Relaxed surfaces of Ti15S28 (P-1)

Miller indices refer to the conventional cell with roughly a = 12.3 Å, b = 11.8 Å, c = 8.2 Å, alpha = 69.0°, beta = 46.4°, gamma = 76.1°. A slab's termination, or an adsorbate's site, needn't be the most stable one. Unless it was free, the lattice is the bulk crystal's, which may come from another functional.

A (001) slab (56 S and 30 Ti atoms), relaxed in r2SCAN+rVV10 with the first 43 atoms held:
86
Lattice="11.8203 0 0 -2.9411 11.9359 0 0 0 24.748" pbc="T T F"
Ti 0.007 3.406 10.218
Ti 5.918 3.406 10.218
Ti 8.858 5.03 10.181
Ti 3.052 5.156 10.164
Ti 0.005 6.808 10.168
Ti 5.984 6.828 10.237
Ti 3.039 8.498 10.171
Ti 8.907 8.544 10.218
Ti -0.013 10.204 10.217
Ti 2.91 11.92 10.198
Ti 0.01 0.004 10.268
Ti 8.783 1.656 10.272
Ti 2.978 1.782 10.254
Ti 5.855 10.25 10.265
S 3.919 0 11.604
S 0.99 1.705 11.642
S 6.875 1.687 11.644
S 3.955 3.431 11.634
S 9.862 3.386 11.61
S 6.915 5.1 11.631
S 3.962 6.817 11.625
S 6.924 8.542 11.616
S 3.939 10.22 11.633
S 6.904 11.929 11.649
S 1.013 5.105 11.658
S 9.858 6.811 11.663
S 1.004 8.526 11.66
S -1.952 10.224 11.651
Ti 0.015 6.812 13.085
S 7.916 0.002 14.527
S 4.946 1.695 14.522
S 1.981 3.4 14.52
S 7.911 3.404 14.538
S -0.974 5.099 14.511
S 1.992 6.814 14.508
S 7.888 6.807 14.546
S -0.983 8.519 14.513
S 4.935 8.524 14.54
S 7.895 10.193 14.537
S -0.96 11.919 14.529
S 10.872 1.688 14.567
S 4.926 5.082 14.555
S 1.988 10.238 14.561
Ti 11.811 0.013 7.72
S 2.034 0.002 8.694
S 10.781 1.77 8.701
S 7.86 10.173 8.698
S 4.92 1.711 8.797
S 1.976 3.421 8.818
S 7.876 3.379 8.793
S -0.977 5.106 8.785
S 4.963 5.124 8.785
S 1.994 6.82 8.779
S 7.914 6.811 8.824
S -0.976 8.528 8.773
S 4.958 8.528 8.796
S 1.973 10.207 8.813
S 4.932 11.929 8.804
Ti 5.957 0.026 15.932
Ti 2.973 1.675 15.911
Ti 5.946 3.382 15.933
Ti 5.867 6.809 15.928
Ti 5.94 10.243 15.932
Ti -2.93 11.887 15.948
Ti 8.911 1.707 15.957
Ti 0.064 3.34 15.994
Ti 2.986 5.023 15.99
Ti 8.803 5.119 15.99
Ti 0.018 6.812 15.992
Ti 8.798 8.484 16.001
Ti 2.991 8.595 15.989
Ti 0.063 10.275 15.991
S 9.88 3.415 17.344
S 3.936 6.808 17.337
S -1.941 10.198 17.341
S 3.965 0.005 17.362
S 1.018 1.677 17.364
S 6.915 1.696 17.364
S 3.958 3.376 17.361
S 1.003 5.102 17.37
S 6.894 5.103 17.367
S 9.862 6.805 17.373
S 1.007 8.519 17.372
S 6.888 8.503 17.371
S 3.969 10.239 17.369
S 6.924 11.917 17.366

A (001) slab (112 S and 60 Ti atoms), relaxed in r2SCAN+rVV10:
172
Lattice="12.2929 0 0 5.6561 22.9539 0 0 0 26.1709" pbc="T T F"
Ti 0.005 0.006 7.723
S 1.955 0.577 8.71
S 10.814 1.406 8.708
S 17.447 20.98 8.699
S 7.538 2.172 8.825
S 4.219 3.034 8.797
S 13.23 3.857 8.813
S 9.921 4.643 8.803
S 6.614 5.45 8.788
S 3.311 6.307 8.787
S 12.269 7.141 8.807
S 8.965 7.925 8.773
S 5.685 8.755 8.82
S 2.379 9.59 8.786
S 11.34 10.387 8.783
S 8.018 11.206 8.778
S 4.713 12.042 8.79
S 13.722 12.844 8.787
S 10.384 13.636 8.812
S 7.06 14.478 8.778
S 16.06 15.298 8.795
S 12.749 16.09 8.781
S 9.446 16.895 8.769
S 6.138 17.755 8.797
S 15.09 18.582 8.814
S 11.807 19.382 8.778
S 8.509 20.202 8.816
S 14.146 21.857 8.775
S 10.847 22.675 8.789
Ti 9.954 18.728 10.132
Ti 8.927 0.769 10.237
Ti 5.58 1.684 10.177
Ti 8.024 4.047 10.241
Ti 4.74 4.959 10.218
Ti 13.715 5.848 10.176
Ti 10.328 6.543 10.167
Ti 7.082 7.314 10.174
Ti 3.81 8.222 10.215
Ti 12.824 9.078 10.162
Ti 9.442 9.852 10.176
Ti 6.101 10.728 10.177
Ti 2.851 11.487 10.239
Ti 11.89 12.303 10.162
Ti 8.432 13.134 10.177
Ti 5.156 13.968 10.23
Ti 14.19 14.756 10.227
Ti 10.85 15.505 10.226
Ti 7.532 16.35 10.205
Ti 16.531 17.232 10.21
Ti 13.196 17.933 10.164
Ti 15.514 20.495 10.231
Ti 12.252 21.303 10.174
Ti 9.001 22.086 10.236
Ti 2.351 2.614 10.295
Ti 11.385 3.412 10.289
Ti 6.703 19.58 10.271
Ti 17.918 22.933 10.256
S 3.748 1.093 11.591
S 12.754 1.926 11.605
S 9.461 2.713 11.595
S 6.122 3.549 11.626
S 2.825 4.424 11.647
S 11.812 5.233 11.635
S 8.497 6.014 11.62
S 5.201 6.833 11.625
S 14.182 7.677 11.616
S 10.873 8.468 11.646
S 7.55 9.29 11.649
S 4.256 10.126 11.63
S 13.237 10.936 11.622
S 9.918 11.763 11.648
S 6.603 12.574 11.624
S 3.301 13.4 11.646
S 12.287 14.189 11.622
S 8.953 15.018 11.619
S 5.654 15.853 11.629
S 14.627 16.665 11.62
S 11.325 17.467 11.613
S 8.05 18.274 11.629
S 17.007 19.14 11.581
S 7.072 21.57 11.597
S 16.024 22.396 11.627
S 7.071 0.269 11.669
S 13.687 19.932 11.666
S 10.362 20.733 11.661
Ti 9.45 9.847 13.06
Ti 12.255 21.295 13.111
S 10.848 1.355 14.546
S 4.237 2.956 14.536
S 0.932 3.765 14.523
S 9.928 4.639 14.545
S 8.979 7.92 14.501
S 5.682 8.746 14.544
S 11.343 10.409 14.51
S 8.018 11.21 14.505
S 13.656 12.868 14.542
S 16.052 15.29 14.542
S 9.418 16.954 14.549
S 6.112 17.743 14.525
S 15.103 18.568 14.547
S 11.788 19.379 14.523
S 8.469 20.206 14.549
S 17.45 21.017 14.541
S 14.156 21.852 14.522
S 10.833 22.674 14.525
S 1.867 0.512 14.555
S 7.552 2.174 14.551
S 6.589 5.475 14.576
S 3.295 6.263 14.566
S 12.302 7.095 14.58
S 14.634 9.573 14.574
S 4.699 12.003 14.59
S 10.381 13.675 14.558
S 7.079 14.477 14.551
S 12.753 16.124 14.552
Ti 8.026 4.142 15.93
Ti 4.665 4.776 15.882
Ti 1.406 5.575 15.876
Ti 7.123 7.419 15.934
Ti 3.788 8.209 15.915
Ti 12.705 9.056 15.935
Ti 6.191 10.647 15.94
Ti 15.003 11.562 15.9
Ti 10.856 15.637 15.945
Ti 7.516 16.386 15.944
Ti 4.257 17.175 15.94
Ti 6.561 19.656 15.932
Ti 8.968 0.875 15.997
Ti 5.722 1.646 16.003
Ti 2.334 2.34 15.995
Ti 11.31 3.229 15.953
Ti 10.47 6.504 15.994
Ti 9.454 9.839 15.997
Ti 11.752 12.414 16.038
Ti 8.51 13.21 16.006
Ti 5.175 13.911 15.961
Ti 14.173 14.792 15.966
Ti 13.274 18.008 15.994
Ti 9.816 18.839 16.009
Ti 15.605 20.414 15.993
Ti 12.263 21.29 15.994
Ti 8.882 22.064 16.009
Ti 17.895 22.92 15.956
S 8.512 6.016 17.346
S 7.085 0.263 17.398
S 3.781 1.048 17.364
S 12.739 1.882 17.384
S 9.435 2.738 17.383
S 6.129 3.545 17.368
S 2.82 4.332 17.358
S 11.83 5.154 17.374
S 10.858 8.467 17.382
S 7.56 9.285 17.396
S 13.196 10.941 17.355
S 9.898 11.76 17.393
S 6.615 12.56 17.357
S 15.567 13.388 17.374
S 12.259 14.248 17.402
S 8.957 15.053 17.39
S 5.646 15.845 17.376
S 14.646 16.664 17.393
S 11.321 17.507 17.359
S 7.983 18.298 17.384
S 16.993 19.1 17.381
S 13.687 19.936 17.393
S 10.366 20.755 17.388
S 7.034 21.552 17.385
S 16.021 22.387 17.351
S 5.235 6.782 17.463
S 14.095 7.611 17.461
S 4.259 10.163 17.472
Ti 3.751 8.182 18.448
